Relaxed structures from a DFT study of the N vacancy at the threading mixed (a+c) dislocation in AlN (P63mc)

They can include metastable forms and reference structures, such as a clean host or a free molecule. Learned potentials proposed many of the starting structures, and made any amorphous part.

The defect in the dipole's cell (Al336N335, charge +3), relaxed in r2SCAN:
671
Lattice="18.421 -18.8895 1.8583 18.7425 18.8895 -2.6399 0 0 9.9566" pbc="T T T"
N 13.557 11.771 -1.669
N 22.9 11.657 -1.539
Al 27.475 7.253 -1.422
N 16.717 11.739 -1.418
N 19.844 11.692 -1.399
Al 25.934 9.866 -1.278
N 21.587 14.375 -1.254
N 18.533 14.405 -1.186
N 15.41 14.494 -1.205
Al 26.061 4.59 -1.057
Al 24.431 7.215 -1.089
Al 13.524 9.859 -1.14
Al 15.122 7.175 -0.993
Al 22.88 9.874 -0.997
Al 24.469 12.527 -1.017
Al 23.033 4.524 -0.854
Al 18.268 7.203 -0.879
Al 21.371 7.199 -0.912
Al 16.675 9.901 -0.912
Al 19.801 9.886 -0.875
N 20.418 17.099 -0.928
N 17.345 17.157 -0.869
Al 27.895 2.047 -0.76
Al 16.839 4.504 -0.802
Al 19.959 4.514 -0.777
Al 15.191 12.64 -0.833
Al 21.426 12.569 -0.801
Al 24.839 1.867 -0.697
Al 18.336 12.586 -0.744
Al 34.527 1.01 -0.578
Al 31.46 1.227 -0.567
Al 18.679 1.816 -0.593
Al 21.764 1.822 -0.623
Al 29.579 -0.453 -0.522
Al 17.107 15.339 -0.489
Al 20.132 15.288 -0.527
Al 26.588 -0.736 -0.435
N 31.845 4.659 -0.325
Al 18.959 18.024 -0.208
Al 28.196 -3.234 -0.058
Al 9.449 0.45 -0.066
Al 33.409 3.714 -0.073
N 7.098 4.411 -0.01
Al 6.566 0.781 0.069
Al 3.515 0.873 0.09
Al 13.174 -3.681 0.22
N 28.96 4.661 0.317
N 8.831 7.093 0.294
Al 5.434 3.536 0.399
N 10.4 9.908 0.436
N 10.373 4.267 0.472
N 27.425 7.263 0.455
N 8.72 -4.662 0.624
Al 8.623 3.422 0.605
N 25.89 9.891 0.606
Al 30.326 -6.574 0.705
Al 11.762 -6.365 0.693
Al 30.525 3.92 0.733
Al 7.185 6.194 0.699
N 11.963 7.111 0.654
N 7.172 -7.27 0.785
N 26.049 4.561 0.824
N 24.41 7.214 0.798
N 13.529 9.923 0.773
Al 29.001 6.43 0.871
N 15.131 7.183 0.919
N 22.849 9.892 0.894
N 24.411 12.568 0.87
Al 10.251 -9.01 0.963
Al 10.273 -3.865 0.984
N 32.719 -1.519 1.046
N 13.681 4.408 0.96
N 23.045 4.507 1.038
Al 10.357 6.104 1.04
N 18.272 7.205 1.025
N 21.365 7.2 0.983
Al 27.464 9.022 1.028
N 16.669 9.918 0.996
N 19.782 9.903 1.025
N 27.954 1.956 1.116
N 16.859 4.49 1.105
N 19.977 4.503 1.123
N 21.378 12.6 1.095
N 15.178 12.664 1.069
Al 8.745 -6.407 1.193
N 5.832 -4.573 1.172
N 24.883 1.822 1.205
Al 11.934 8.942 1.203
N 18.298 12.619 1.159
N 29.582 -0.523 1.343
N 34.535 1.066 1.328
N 31.474 1.354 1.309
N 12.508 1.609 1.324
N 15.61 1.761 1.304
N 18.706 1.798 1.309
N 21.796 1.8 1.278
Al 25.975 6.354 1.297
Al 27.605 3.748 1.386
Al 13.56 6.24 1.421
Al 24.409 8.989 1.367
Al 13.593 11.706 1.414
N 20.042 15.324 1.37
N 16.95 15.354 1.403
Al 32.725 -3.237 1.491
N 7.804 -1.965 1.502
N 20.517 -0.908 1.506
N 23.597 -0.899 1.478
N 26.661 -0.832 1.452
Al 12.166 3.429 1.539
Al 22.928 6.306 1.538
Al 15.099 8.988 1.484
N 4.744 -1.832 1.624
N 11.326 -1.33 1.627
N 14.354 -0.996 1.622
N 17.436 -0.919 1.55
Al 24.609 3.636 1.627
Al 16.725 6.299 1.602
Al 19.845 6.304 1.635
Al 18.239 8.998 1.602
Al 21.341 8.985 1.561
Al 22.922 11.652 1.551
N 22.326 -14.388 1.721
N 19.209 -14.336 1.743
Al 7.395 -3.745 1.729
N 19.23 -3.614 1.729
N 22.322 -3.616 1.695
N 25.445 -3.589 1.729
N 28.637 -3.474 1.72
Al 34.354 -0.732 1.719
Al 15.326 3.574 1.712
Al 21.549 3.609 1.74
Al 16.734 11.699 1.657
Al 19.853 11.676 1.683
N 18.885 18.055 1.687
N 20.926 -6.318 1.849
N 16.166 -3.635 1.845
Al 31.329 -0.491 1.832
N 9.42 0.486 1.795
Al 18.455 3.607 1.767
N 33.38 3.793 1.796
Al 21.575 14.354 1.833
N 16.144 -14.272 1.898
N 20.927 -11.688 1.869
N 24.076 -11.741 1.925
N 19.42 -8.994 1.943
N 22.539 -9.023 1.917
N 17.832 -6.31 1.94
N 24.047 -6.323 1.875
Al 23.372 0.923 1.913
Al 26.484 1.014 1.868
Al 29.612 1.433 1.94
Al 15.375 14.416 1.883
Al 18.505 14.381 1.896
Al 18.867 -17.967 1.994
N 17.827 -11.647 1.968
N 25.684 -9.035 2.037
N 27.197 -6.277 2.043
Al 4.422 -3.64 2
N 6.573 0.823 1.957
Al 14.132 0.829 2.001
N 3.529 0.9 1.987
Al 17.198 0.894 1.977
Al 20.281 0.906 1.955
N 16.332 -8.983 2.115
N 13.148 -3.758 2.086
Al 22.083 -1.797 2.15
Al 25.172 -1.752 2.146
Al 28.299 -1.599 2.113
Al 33.062 2.016 2.094
Al 20.737 -15.291 2.233
N 14.755 -11.614 2.234
N 14.77 -6.342 2.166
Al 19.006 -1.803 2.186
Al 11.179 0.518 2.176
Al 17.338 17.134 2.208
Al 20.402 17.078 2.15
Al 17.668 -15.243 2.319
Al 20.787 -4.509 2.347
Al 15.944 -1.826 2.267
Al 9.5 -1.5 2.339
Al 6.364 -1.014 2.292
N 5.458 3.574 2.306
Al 22.466 -12.62 2.426
N 13.258 -8.971 2.431
Al 17.725 -4.508 2.432
Al 23.888 -4.502 2.353
Al 27.067 -4.424 2.431
Al 12.903 -1.969 2.385
Al 3.276 -0.919 2.368
Al 19.368 -12.576 2.454
Al 20.968 -9.906 2.5
Al 24.083 -9.943 2.542
Al 19.388 -7.202 2.504
Al 22.479 -7.218 2.467
N 30.411 -6.165 2.514
N 8.649 3.442 2.501
N 30.403 3.703 2.5
Al 16.312 -12.529 2.64
N 11.716 -11.594 2.649
Al 17.889 -9.878 2.607
Al 25.601 -7.211 2.564
N 11.708 -6.337 2.571
Al 14.711 -4.552 2.636
N 7.216 6.218 2.607
Al 27.216 -9.976 2.738
Al 16.333 -7.203 2.674
Al 8.207 1.591 2.659
Al 5.128 1.744 2.674
Al 2.055 1.809 2.692
N 28.949 6.379 2.746
N 10.199 -8.991 2.843
N 10.142 -3.649 2.756
Al 31.959 4.623 2.795
Al 14.829 -9.851 2.863
Al 28.704 -7.175 2.874
N 27.418 8.991 2.91
Al 13.284 -12.475 3.019
Al 13.288 -7.203 2.993
N 10.414 6.119 2.962
N 8.685 -6.354 3.071
Al 11.7 -4.548 3.087
Al 7.101 4.365 3.054
N 11.966 8.952 3.119
Al 11.782 -9.843 3.25
Al 30.583 -4.403 3.227
N 32.242 -3.474 3.217
N 25.928 6.312 3.183
N 27.523 3.657 3.253
N 13.585 6.24 3.331
N 24.371 8.969 3.255
N 13.558 11.754 3.308
Al 10.26 -7.24 3.437
N 12.141 3.449 3.429
Al 29.059 4.648 3.413
N 22.89 6.28 3.431
Al 8.793 7.057 3.358
N 15.1 9.01 3.394
N 22.898 11.658 3.439
N 24.553 3.589 3.518
N 16.715 6.297 3.507
N 19.818 6.293 3.534
N 18.224 9.012 3.504
N 21.316 8.981 3.456
Al 10.338 9.835 3.519
N 7.286 -3.657 3.594
N 34.269 -0.76 3.602
N 15.302 3.561 3.618
N 21.505 3.578 3.638
Al 10.408 4.275 3.555
Al 27.473 7.255 3.554
N 16.712 11.747 3.564
N 19.841 11.695 3.58
Al 8.84 -4.619 3.744
N 31.325 -0.572 3.69
N 18.421 3.586 3.67
Al 11.943 7.094 3.715
Al 25.933 9.866 3.7
N 21.583 14.376 3.725
N 23.335 0.882 3.814
N 26.452 0.955 3.771
N 29.556 1.279 3.818
N 18.521 14.411 3.793
N 15.384 14.514 3.777
N 18.876 -17.943 3.895
Al 7.221 -7.25 3.884
N 4.336 -3.592 3.89
N 14.104 0.798 3.896
N 17.164 0.864 3.876
N 20.243 0.873 3.855
Al 26.061 4.584 3.919
Al 24.431 7.214 3.889
Al 13.505 9.89 3.858
N 22.051 -1.832 4.049
N 25.143 -1.798 4.044
N 28.226 -1.721 3.984
N 33.027 2.041 3.975
Al 13.656 4.44 4.022
Al 15.117 7.18 3.988
Al 22.879 9.874 3.981
Al 24.467 12.528 3.962
N 20.751 -15.266 4.135
N 18.969 -1.836 4.084
N 11.158 0.553 4.05
Al 23.034 4.521 4.124
Al 18.266 7.205 4.1
Al 21.37 7.199 4.067
Al 16.668 9.906 4.068
Al 19.799 9.888 4.104
Al 15.168 12.644 4.147
N 20.418 17.1 4.05
N 17.347 17.158 4.11
N 17.67 -15.214 4.214
N 20.759 -4.533 4.245
N 15.903 -1.865 4.162
Al 32.689 -1.605 4.156
N 9.438 -1.384 4.24
N 6.298 -0.956 4.193
Al 27.927 2.022 4.225
Al 16.838 4.505 4.177
Al 19.959 4.515 4.201
Al 18.331 12.59 4.238
Al 21.424 12.569 4.179
N 19.366 -12.558 4.349
N 22.48 -12.596 4.327
Al 5.848 -4.594 4.272
N 17.684 -4.537 4.324
N 23.868 -4.529 4.254
N 27.022 -4.465 4.341
N 12.882 -2.024 4.263
N 3.206 -0.873 4.266
Al 24.849 1.857 4.286
N 20.965 -9.898 4.399
N 24.1 -9.933 4.447
N 19.365 -7.212 4.399
N 22.476 -7.226 4.369
Al 34.521 1.008 4.402
Al 31.403 1.223 4.381
Al 12.508 1.67 4.396
Al 15.592 1.787 4.379
Al 18.68 1.816 4.385
Al 21.767 1.821 4.356
N 16.293 -12.508 4.525
N 17.868 -9.872 4.498
N 25.625 -7.221 4.474
N 14.65 -4.588 4.519
Al 26.63 -0.793 4.53
Al 29.59 -0.555 4.468
N 8.153 1.663 4.549
Al 17.085 15.343 4.497
Al 20.126 15.289 4.452
Al 17.409 -17.014 4.622
N 16.291 -7.217 4.562
Al 7.752 -2.041 4.604
Al 17.415 -0.896 4.629
Al 20.487 -0.888 4.584
Al 23.56 -0.871 4.559
N 2 1.847 4.589
N 5.082 1.793 4.572
N 27.251 -9.981 4.65
N 14.791 -9.858 4.748
Al 4.719 -1.863 4.704
Al 11.298 -1.211 4.725
Al 14.339 -0.955 4.7
N 31.906 4.723 4.65
Al 19.253 -14.363 4.826
Al 22.349 -14.417 4.796
N 28.758 -7.221 4.751
Al 19.207 -3.596 4.808
Al 22.279 -3.596 4.769
Al 25.369 -3.561 4.789
Al 18.958 18.023 4.772
N 13.239 -12.496 4.894
Al 20.94 -11.7 4.948
N 13.231 -7.232 4.876
Al 20.907 -6.306 4.927
Al 16.162 -3.608 4.931
Al 28.432 -3.401 4.931
Al 9.449 0.45 4.913
Al 33.418 3.716 4.901
Al 16.216 -14.297 4.992
Al 24.064 -11.759 4.995
Al 19.428 -8.99 5.025
Al 22.524 -9.024 4.991
Al 17.834 -6.295 5.024
Al 24.007 -6.314 4.95
N 11.614 -4.629 4.954
N 30.125 -4.457 5.025
Al 6.567 0.781 5.047
N 7.099 4.41 4.968
Al 17.865 -11.654 5.055
N 11.734 -9.87 5.13
Al 25.647 -9.048 5.102
Al 27.127 -6.267 5.112
Al 3.515 0.873 5.068
Al 16.361 -8.974 5.203
Al 13.175 -3.681 5.198
Al 14.817 -11.619 5.324
N 10.2 -7.273 5.315
Al 14.791 -6.318 5.261
N 28.944 4.71 5.273
N 8.83 7.092 5.274
Al 30.298 -6.366 5.441
Al 5.434 3.535 5.378
N 27.417 7.279 5.434
N 10.384 9.904 5.434
Al 13.305 -8.975 5.526
N 10.375 4.268 5.452
N 8.719 -4.662 5.602
Al 8.624 3.422 5.583
Al 30.543 4.061 5.631
N 11.963 7.116 5.633
N 25.886 9.896 5.584
Al 11.779 -11.608 5.747
Al 11.761 -6.365 5.671
Al 7.185 6.193 5.677
N 7.171 -7.269 5.763
N 26.044 4.571 5.798
Al 28.996 6.463 5.847
N 24.406 7.218 5.775
N 13.506 9.965 5.77
N 24.408 12.57 5.848
Al 10.249 -9.009 5.939
N 13.681 4.412 5.939
N 15.125 7.195 5.898
N 22.846 9.893 5.872
Al 10.272 -3.865 5.961
N 32.728 -1.506 6.039
N 23.044 4.509 6.016
Al 10.357 6.107 6.017
N 18.27 7.209 6.003
N 21.364 7.201 5.961
Al 27.461 9.034 6.008
N 16.664 9.927 5.972
N 19.779 9.905 6.003
N 15.146 12.68 6.048
N 28.024 1.982 6.114
N 16.857 4.494 6.083
N 19.976 4.505 6.101
N 18.29 12.62 6.139
N 21.375 12.601 6.074
Al 8.743 -6.407 6.172
N 5.831 -4.572 6.15
N 24.896 1.831 6.184
Al 11.928 8.953 6.174
N 29.639 -0.839 6.267
N 34.541 1.057 6.303
N 31.445 1.331 6.282
N 12.508 1.611 6.302
N 15.61 1.762 6.282
N 18.706 1.8 6.287
N 21.798 1.802 6.257
Al 27.606 3.775 6.345
Al 25.971 6.362 6.274
Al 24.407 8.993 6.345
Al 13.496 11.803 6.349
N 20.042 15.324 6.348
N 26.65 -0.816 6.423
Al 13.559 6.246 6.398
N 16.952 15.355 6.389
N 17.348 -16.989 6.516
Al 32.659 -3.235 6.505
N 7.804 -1.965 6.481
N 17.434 -0.918 6.528
N 20.513 -0.906 6.483
N 23.588 -0.893 6.456
Al 12.165 3.431 6.516
Al 22.926 6.308 6.516
Al 15.086 9.011 6.45
Al 21.339 8.986 6.539
Al 22.919 11.654 6.529
N 4.744 -1.832 6.603
N 11.326 -1.328 6.606
N 14.354 -0.994 6.6
Al 24.61 3.641 6.604
Al 16.721 6.305 6.579
Al 19.843 6.306 6.612
Al 18.233 9.003 6.579
Al 16.71 11.71 6.627
N 22.327 -14.389 6.699
N 19.211 -14.337 6.721
Al 7.394 -3.745 6.708
N 19.224 -3.612 6.706
N 22.302 -3.613 6.67
N 25.389 -3.586 6.697
Al 34.352 -0.738 6.707
Al 15.325 3.576 6.69
Al 18.454 3.609 6.745
Al 21.549 3.611 6.717
Al 19.847 11.678 6.66
N 18.883 18.056 6.667
N 20.928 -11.689 6.848
N 20.923 -6.318 6.828
N 16.164 -3.633 6.823
N 28.401 -3.458 6.846
Al 31.281 -0.494 6.827
N 9.42 0.486 6.773
Al 26.517 1.029 6.822
N 33.375 3.774 6.77
Al 15.334 14.441 6.848
Al 21.573 14.355 6.81
N 16.155 -14.27 6.877
N 24.075 -11.743 6.903
N 17.832 -11.645 6.946
N 19.422 -8.994 6.922
N 22.538 -9.025 6.894
N 17.833 -6.308 6.919
N 24.04 -6.325 6.857
Al 30.015 -4.33 6.945
N 6.573 0.823 6.935
Al 20.282 0.908 6.932
Al 23.379 0.928 6.887
Al 18.501 14.382 6.871
Al 18.866 -17.968 6.973
N 25.678 -9.041 7.013
N 27.17 -6.276 7.023
Al 4.42 -3.64 6.979
Al 14.131 0.831 6.979
N 3.529 0.9 6.965
Al 17.198 0.896 6.955
Al 29.749 1.846 7.038
Al 33.064 1.992 7.049
N 16.338 -8.976 7.092
N 14.771 -6.339 7.144
N 13.148 -3.757 7.063
Al 22.076 -1.794 7.125
Al 25.158 -1.744 7.108
Al 28.238 -1.592 7.1
Al 20.4 17.077 7.128
Al 20.739 -15.292 7.212
N 14.774 -11.593 7.208
Al 15.943 -1.825 7.245
Al 19.004 -1.801 7.163
Al 11.179 0.52 7.154
Al 17.329 17.134 7.181
Al 17.673 -15.245 7.298
Al 20.776 -4.508 7.325
Al 23.855 -4.501 7.322
Al 9.5 -1.5 7.317
Al 6.364 -1.014 7.27
Al 3.275 -0.918 7.346
N 5.458 3.575 7.285
Al 19.37 -12.577 7.433
Al 22.466 -12.622 7.404
N 13.263 -8.965 7.409
Al 22.474 -7.221 7.445
N 30.318 -6.139 7.368
Al 17.722 -4.506 7.41
Al 26.924 -4.447 7.427
Al 12.903 -1.968 7.363
N 30.384 3.686 7.39
Al 20.968 -9.907 7.478
Al 24.081 -9.946 7.519
Al 19.386 -7.202 7.482
Al 25.594 -7.223 7.541
N 11.709 -6.335 7.549
N 8.649 3.443 7.479
Al 16.317 -12.527 7.616
N 11.724 -11.581 7.629
Al 17.891 -9.876 7.585
Al 14.711 -4.55 7.614
Al 8.207 1.592 7.638
N 7.217 6.22 7.586
Al 27.213 -9.975 7.716
Al 16.335 -7.199 7.653
N 10.141 -3.647 7.733
Al 5.128 1.744 7.653
Al 2.055 1.809 7.67
N 28.955 6.37 7.726
Al 14.837 -9.838 7.842
N 10.198 -8.985 7.82
Al 28.735 -7.149 7.799
Al 31.961 4.59 7.774
N 10.414 6.121 7.939
N 27.42 8.99 7.889
Al 13.309 -12.434 7.999
Al 13.29 -7.198 7.971
N 8.684 -6.352 8.05
Al 7.101 4.366 8.032
Al 11.7 -4.545 8.065
N 11.967 8.954 8.095
Al 11.784 -9.831 8.226
N 27.527 3.676 8.219
N 25.928 6.316 8.16
N 24.371 8.97 8.233
N 32.254 -3.39 8.26
N 13.586 6.241 8.309
Al 8.792 7.057 8.336
Al 10.26 -7.236 8.415
N 12.14 3.45 8.406
Al 29.065 4.651 8.416
N 22.89 6.281 8.409
N 15.113 9.005 8.362
N 21.318 8.981 8.434
N 24.554 3.597 8.495
Al 10.406 4.275 8.532
N 16.718 6.295 8.483
N 19.819 6.293 8.512
N 18.228 9.009 8.482
Al 10.337 9.827 8.485
N 7.285 -3.656 8.573
N 34.264 -0.749 8.59
N 15.302 3.561 8.596
N 18.421 3.586 8.648
N 21.505 3.579 8.616
Al 8.84 -4.617 8.722
N 31.31 -0.533 8.701
N 26.44 0.978 8.727
Al 11.941 7.09 8.693
N 20.242 0.873 8.833
N 23.332 0.885 8.79
N 29.589 1.384 8.838
N 18.877 -17.943 8.873
Al 7.219 -7.246 8.863
N 4.336 -3.591 8.868
N 14.104 0.798 8.874
N 17.164 0.863 8.854
N 33.045 2.049 8.935
N 22.048 -1.832 9.027
N 25.141 -1.789 9.018
N 28.209 -1.609 8.992
N 11.157 0.553 9.029
Al 13.655 4.439 9
N 20.751 -15.266 9.113
N 15.902 -1.865 9.14
N 18.967 -1.837 9.062
Al 32.664 -1.627 9.089
N 17.669 -15.217 9.193
N 20.753 -4.534 9.224
N 23.851 -4.53 9.231
N 12.882 -2.024 9.241
N 9.438 -1.384 9.218
N 6.297 -0.956 9.172
N 3.205 -0.872 9.244
N 19.364 -12.559 9.328
N 22.479 -12.596 9.306
N 22.477 -7.228 9.348
Al 5.847 -4.593 9.25
N 17.681 -4.538 9.303
N 26.974 -4.46 9.33
N 20.964 -9.899 9.377
N 24.101 -9.931 9.426
N 19.364 -7.214 9.378
Al 12.507 1.67 9.374
Al 15.592 1.787 9.358
N 16.287 -12.515 9.503
N 17.866 -9.875 9.477
N 16.289 -7.221 9.541
N 25.637 -7.217 9.455
N 14.648 -4.589 9.498
Al 23.552 -0.866 9.537
N 8.153 1.663 9.528
Al 17.41 -17.017 9.6
N 27.25 -9.972 9.631
Al 7.752 -2.04 9.582
Al 17.414 -0.896 9.607
Al 20.485 -0.887 9.563
N 2.001 1.848 9.568
N 5.082 1.793 9.55
N 14.787 -9.868 9.729
N 28.813 -7.153 9.737
Al 4.718 -1.863 9.682
Al 11.298 -1.211 9.703
Al 14.339 -0.955 9.678
Al 19.251 -14.364 9.804
Al 22.349 -14.417 9.775
Al 19.203 -3.596 9.788
Al 22.267 -3.596 9.751
Al 25.317 -3.548 9.788
N 13.23 -12.523 9.878
Al 20.939 -11.7 9.927
N 13.23 -7.234 9.855
Al 20.906 -6.308 9.906
Al 24.008 -6.315 9.928
N 11.614 -4.629 9.932
Al 16.161 -3.608 9.91
Al 16.209 -14.305 9.968
Al 24.064 -11.758 9.974
Al 17.861 -11.657 10.033
Al 19.426 -8.992 10.004
Al 22.523 -9.025 9.97
Al 17.832 -6.297 10.003
N 11.734 -9.874 10.107
Al 25.645 -9.045 10.085
Al 27.135 -6.259 10.101
Al 16.358 -8.979 10.183
Al 14.79 -6.319 10.24
Al 14.812 -11.632 10.308
N 10.2 -7.274 10.293
Al 13.304 -8.977 10.505
Al 11.78 -11.61 10.729
N 17.352 -16.987 11.495
